Relaxed surfaces of CuGe2P3 (Imm2)

Miller indices refer to the conventional cell with roughly a = 11.4 Å, b = 3.8 Å, c = 5.4 Å. A slab's termination, or an adsorbate's site, needn't be the most stable one. Unless it was free, the lattice is the bulk crystal's, which may come from another functional.

A (011) slab (5 Cu, 10 Ge and 15 P atoms), relaxed in r2SCAN with the first 6 atoms held:
30
Lattice="6.5373 0 0 -3.2405 5.6777 0 0 0 27.3502" pbc="T T F"
Ge 5.47 1.828 13.3
Cu 2.206 3.799 13.254
Ge -1.123 5.657 13.3
P 3.238 1.945 14.02
P 0.084 3.776 14.02
P 3.255 5.606 14.096
Ge 3.379 2.142 6.907
Ge 0.186 3.996 6.907
P 4.484 0.249 7.848
Cu 0.192 0.331 7.78
P -2.007 4.018 7.848
P 1.313 2.261 7.957
Ge 4.387 0.007 10.166
Cu 1.136 1.956 10.234
Ge -2.169 3.813 10.166
P 2.169 0.065 10.951
P -1.019 1.916 10.951
P 2.197 3.783 10.98
Cu 3.276 5.642 16.337
Ge 3.217 1.813 16.39
Ge -0.019 3.692 16.39
P 4.294 3.771 17.079
P 1.147 5.599 17.079
P 1.022 1.76 17.231
Cu 0.995 1.713 19.473
Ge 4.332 3.609 19.462
Ge 0.987 5.551 19.462
P 2.077 3.577 20.076
P 5.392 1.707 20.264
P -1.19 5.529 20.264

A (100) slab (6 Cu, 12 Ge and 18 P atoms), relaxed in r2SCAN with the first 16 atoms held:
36
Lattice="3.7836 0 0 0 10.7312 0 0 0 31.1001" pbc="T T F"
P 0 1.421 12.723
Cu 1.892 2.644 12.723
P 0 6.787 12.723
Cu 1.892 8.009 12.723
P 1.892 3.972 14.547
P 1.892 9.337 14.547
Ge 0 0.04 14.565
Ge 0 5.406 14.565
Ge 1.892 2.723 16.535
Ge 1.892 8.089 16.535
P 0 1.289 16.554
P 0 6.654 16.554
P 1.892 4.104 18.377
Cu 0 5.326 18.377
P 1.892 9.469 18.377
Cu 0 10.692 18.377
P 1.892 9.445 7.042
Cu 0 10.458 7.522
Ge 1.892 2.943 8.595
P 0 6.645 8.823
Ge 1.892 8.101 8.918
P 0 1.434 8.967
Ge 0 0.054 10.849
P 1.892 3.952 10.842
Ge 0 5.409 10.831
P 1.892 9.349 10.925
P 0 1.302 20.174
Ge 1.892 2.739 20.252
P 0 6.633 20.26
Ge 1.892 8.09 20.268
P 1.892 4.117 22.135
Ge 0 0.052 22.18
P 1.892 9.328 22.275
Ge 0 5.627 22.508
Cu 1.892 2.409 23.579
P 0 1.398 24.055

A (301) slab (5 Cu, 10 Ge and 15 P atoms), relaxed in r2SCAN with the first 6 atoms held:
30
Lattice="3.7836 0 0 1.8918 9.8355 0 0 0 27.3864" pbc="T T F"
P 3.784 4.397 13.238
P 1.892 1.048 13.338
P 1.892 7.749 13.364
Ge 3.784 2.233 14.148
Ge 1.892 5.561 14.077
Cu 3.784 8.749 14.067
P 3.781 2.196 7.008
P 1.892 5.468 7.007
P 3.783 8.806 7.363
Cu 3.783 0.058 7.866
Ge 1.89 3.257 7.895
Ge 3.785 6.575 7.903
P 3.784 0.007 10.099
P 1.891 3.374 10.243
P 3.784 6.461 10.269
Ge 1.893 1.198 10.962
Cu 3.783 4.331 10.999
Ge 1.892 7.654 11.042
P 3.783 8.802 16.319
P 1.891 5.45 16.428
P 3.783 2.267 16.474
Cu 1.891 3.298 17.112
Ge 3.783 0.076 17.242
Ge 3.783 6.64 17.245
P 1.891 3.124 19.393
P 1.89 9.825 19.548
P 3.783 6.46 19.573
Cu 1.891 7.606 19.79
Ge 3.783 4.225 20.284
Ge 1.89 1.051 20.641

A (010) slab (6 Cu, 12 Ge and 18 P atoms), relaxed in r2SCAN:
36
Lattice="5.3656 0 0 0 11.3067 0 0 0 23.5991" pbc="T T F"
P 1.308 5.653 6.603
P 1.425 1.903 6.929
P 1.425 9.403 6.929
Cu 0.331 0 7.475
Ge 0.375 3.826 7.548
Ge 0.375 7.481 7.548
Cu 2.355 5.653 8.769
P 4.048 0 8.946
Ge 2.651 1.83 8.881
Ge 2.651 9.476 8.881
P 3.881 3.888 8.991
P 3.881 7.418 8.991
P 1.216 1.844 10.793
P 1.335 5.653 10.84
P 1.216 9.463 10.793
Cu 5.266 0 10.863
Ge 5.289 3.82 10.914
Ge 5.289 7.486 10.914
Ge 2.606 1.833 12.685
Cu 2.584 5.653 12.736
Ge 2.606 9.474 12.685
P 4.017 0 12.759
P 3.899 3.809 12.806
P 3.899 7.497 12.806
P 1.198 1.765 14.608
P 1.198 9.542 14.608
Ge 5.334 3.823 14.718
P 1.365 5.653 14.653
Ge 5.334 7.484 14.718
Cu 5.038 0 14.83
Ge 3.058 1.827 16.051
Cu 3.014 5.653 16.124
Ge 3.058 9.48 16.051
P 4.108 3.75 16.67
P 4.108 7.557 16.67
P 3.991 0 16.996

A (211) slab (5 Cu, 10 Ge and 15 P atoms), relaxed in r2SCAN with the first 12 atoms held:
30
Lattice="6.5373 0 0 1.107 6.4715 0 0 0 27.3811" pbc="T T F"
P 3.211 0.485 11.364
Ge 5.37 1.26 11.55
P 5.395 3.551 12.172
Ge 1.09 4.204 12.496
P 0.04 0.018 13.136
Cu 2.162 0.757 13.339
P 2.116 2.884 14.077
Ge 4.275 3.66 14.263
P 4.3 5.951 14.885
Ge 5.426 0.132 15.209
P 5.482 2.418 15.848
Cu 1.067 3.156 16.052
P 3.066 1.723 7.669
Ge 3.983 5.938 8.1
Cu 5.115 2.291 8.324
P 5.643 4.437 8.369
Ge 1.351 5.366 8.735
P 6.533 1.105 9.532
Ge 2.198 1.887 9.805
P 2.281 4.116 10.497
Cu 4.489 4.861 10.456
P 0.93 5.302 16.836
Ge 3.163 5.892 16.966
P 2.25 1.721 17.422
Ge 4.38 2.507 17.945
P 3.967 4.666 18.809
Cu 7.273 5.984 18.988
Ge 1.015 2.591 19.11
P 5.587 1.56 19.693
P 2.081 4.404 19.978

A (201) slab (12 Cu, 24 Ge and 36 P atoms), relaxed in r2SCAN with the first 28 atoms held:
72
Lattice="7.5673 0 0 0 15.5885 0 0 0 25.4867" pbc="T T F"
Ge 1.892 4.233 10.633
Ge 5.675 4.233 10.633
P 0 9.597 10.962
P 3.784 9.597 10.962
Cu 0 7.36 11.254
Cu 3.784 7.36 11.254
P 1.892 12.9 11.526
P 5.675 12.9 11.526
Ge 1.892 10.598 11.99
Ge 5.675 10.598 11.99
P 0 0.571 12.313
P 3.784 0.571 12.313
Ge 0 13.874 12.579
Ge 3.784 13.874 12.579
P 1.892 3.65 12.908
P 5.675 3.65 12.908
Cu 1.892 1.413 13.2
Cu 5.675 1.413 13.2
P 0 6.952 13.472
P 3.784 6.952 13.472
Ge 0 4.65 13.936
Ge 3.784 4.65 13.936
P 1.892 10.213 14.259
P 5.675 10.213 14.259
Ge 1.892 7.927 14.525
Ge 5.675 7.927 14.525
P 0 13.291 14.854
P 3.784 13.291 14.854
P 0 6.236 6.733
P 3.784 6.236 6.731
P 1.891 9.315 7.587
P 5.677 9.315 7.594
Cu -0.001 4.365 7.838
Cu 3.784 4.368 7.841
Ge 1.892 6.965 7.941
Ge 5.675 6.965 7.942
P 0 12.496 8.55
P 3.783 12.492 8.611
Ge 0.003 10.215 8.681
Ge 3.782 10.204 8.683
P 1.889 0.066 8.836
P 5.676 0.064 8.837
Cu 1.886 13.405 9.335
Cu 5.682 13.401 9.339
P 0 3.197 9.659
P 3.784 3.195 9.659
Ge 3.782 0.827 9.966
Ge 7.566 0.83 9.968
P 1.892 6.54 10.287
P 5.675 6.54 10.288
Cu 0 11.056 15.14
Cu 3.786 11.034 15.223
P 1.911 1.049 15.43
P 5.654 1.096 15.431
Ge 5.616 14.399 15.801
Ge 1.961 14.347 15.857
P 3.772 4.115 16.214
P 7.558 4.092 16.213
Cu 1.872 5.215 16.645
Cu 5.677 5.217 16.644
Ge 0.007 1.769 16.722
Ge 3.775 1.792 16.799
P 1.833 7.447 16.807
P 5.673 7.453 16.803
P 3.561 10.399 17.419
P 0.034 10.712 17.388
Ge 5.477 11.545 17.706
P 4.929 13.793 18.03
Ge 3.756 8.116 18.131
Ge 7.529 8.337 18.097
P 2.682 13.869 18.085
Ge 1.952 11.575 18.801
